Relaxed surfaces of Ba4Ru3O10 (Cmce)

Miller indices refer to the conventional cell with roughly a = 5.8 Å, b = 13.3 Å, c = 13.1 Å. A slab's termination, or an adsorbate's site, needn't be the most stable one. Unless it was free, the lattice is the bulk crystal's, which may come from another functional.

A (100) slab (32 Ba, 80 O and 24 Ru atoms), relaxed in r2SCAN:
136
Lattice="13.1055 0 0 0 13.2699 0 0 0 27.3592" pbc="T T F"
O 7.1 5.318 8.132
O 12.56 11.952 8.133
O 9.554 11.676 8.25
O 0.288 1.784 8.266
O 10.106 5.042 8.25
O 6.266 8.419 8.266
O 2.407 3.585 9.177
O 4.147 10.219 9.176
Ru 0.019 0.137 9.341
Ru 8.59 4.993 9.312
Ru 6.535 6.772 9.341
Ru 11.069 11.628 9.312
Ba 8.497 0.509 9.448
Ru 1.869 1.8 9.421
O 8.464 3.104 9.408
Ba 11.431 3.105 9.393
Ba 5.228 3.669 9.434
O 4.558 6.322 9.436
Ba 11.163 7.144 9.448
Ru 4.685 8.435 9.421
Ba 8.228 9.74 9.393
O 11.195 9.739 9.408
Ba 1.326 10.304 9.434
O 1.996 12.957 9.436
O 11.09 0.449 9.475
Ba 2.001 6.096 9.518
O 8.57 7.084 9.475
Ba 4.553 12.73 9.518
O 6.957 5.279 10.645
O 12.703 11.914 10.646
O 6.122 1.486 10.739
O 3.387 1.644 10.687
O 0.432 8.121 10.739
O 3.167 8.279 10.688
O 0.527 1.418 10.798
O 12.595 5.143 10.777
O 6.027 8.053 10.798
O 7.064 11.778 10.777
O 9.692 4.973 10.96
O 9.967 11.608 10.96
Ru 4.622 1.644 12.142
Ru 0.023 6.62 12.124
Ru 1.932 8.279 12.142
Ru 6.531 13.255 12.124
O 8.544 0.441 12.166
O 11.217 3.064 12.242
O 4.732 3.557 12.161
Ru 11.158 4.976 12.232
O 2.047 6.144 12.152
O 11.115 7.076 12.166
O 8.443 9.698 12.242
O 1.822 10.192 12.161
Ru 8.501 11.61 12.232
O 4.507 12.779 12.151
Ba 11.3 0.428 12.304
Ba 7.941 3.221 12.254
Ba 1.456 3.448 12.304
Ba 4.77 6.179 12.336
Ba 8.36 7.063 12.304
Ba 11.718 9.856 12.254
Ba 5.097 10.082 12.304
Ba 1.783 12.814 12.336
O 6.079 1.427 13.52
O 12.704 5.155 13.488
O 0.474 8.062 13.52
O 6.955 11.79 13.488
O 3.209 1.625 13.594
O 3.344 8.26 13.594
O 9.897 5.01 13.765
O 7.027 5.208 13.839
O 9.762 11.645 13.765
O 12.632 11.843 13.839
O 0.403 1.48 13.871
O 6.151 8.115 13.871
Ba 8.336 0.456 15.024
Ba 11.323 7.091 15.023
Ru 1.949 1.659 15.127
Ba 11.65 3.188 15.055
Ba 5.165 3.414 15.105
O 1.89 3.571 15.117
Ba 1.807 6.207 15.055
Ru 4.605 8.294 15.127
Ba 8.009 9.822 15.055
Ba 1.389 10.049 15.105
O 4.664 10.206 15.117
Ba 4.747 12.842 15.055
Ru 13.084 0.015 15.236
O 11.06 0.491 15.208
O 8.374 3.078 15.198
Ru 8.485 4.991 15.218
O 4.562 6.194 15.193
Ru 6.576 6.65 15.236
O 8.6 7.126 15.208
O 11.285 9.713 15.198
Ru 11.175 11.626 15.218
O 1.992 12.829 15.193
O 3.414 1.662 16.4
O 3.139 8.297 16.399
O 0.512 1.492 16.582
O 6.984 5.149 16.62
O 12.58 5.217 16.561
O 6.042 8.127 16.582
O 12.675 11.784 16.62
O 7.08 11.852 16.561
O 6.15 1.356 16.714
O 9.72 4.991 16.671
O 0.404 7.991 16.714
O 9.94 11.626 16.672
Ba 11.106 0.539 17.842
Ba 8.553 7.174 17.841
O 8.549 0.313 17.924
Ba 7.879 2.966 17.925
Ru 11.238 4.835 17.938
Ba 4.61 6.126 17.911
O 2.017 6.186 17.884
O 11.111 6.948 17.924
Ba 11.781 9.601 17.925
Ru 8.422 11.47 17.938
Ba 1.944 12.761 17.911
O 4.537 12.821 17.884
Ru 4.517 1.642 18.048
Ba 1.676 3.529 17.966
O 4.642 3.531 17.951
Ru 13.088 6.498 18.019
Ru 2.037 8.277 18.048
O 1.912 10.166 17.951
Ba 4.878 10.164 17.966
Ru 6.572 13.133 18.018
O 10.699 3.051 18.183
O 8.96 9.685 18.183
O 3.001 1.593 19.109
O 12.819 4.851 19.094
O 3.553 8.228 19.109
O 6.84 11.486 19.094
O 6.007 1.317 19.227
O 0.547 7.952 19.227
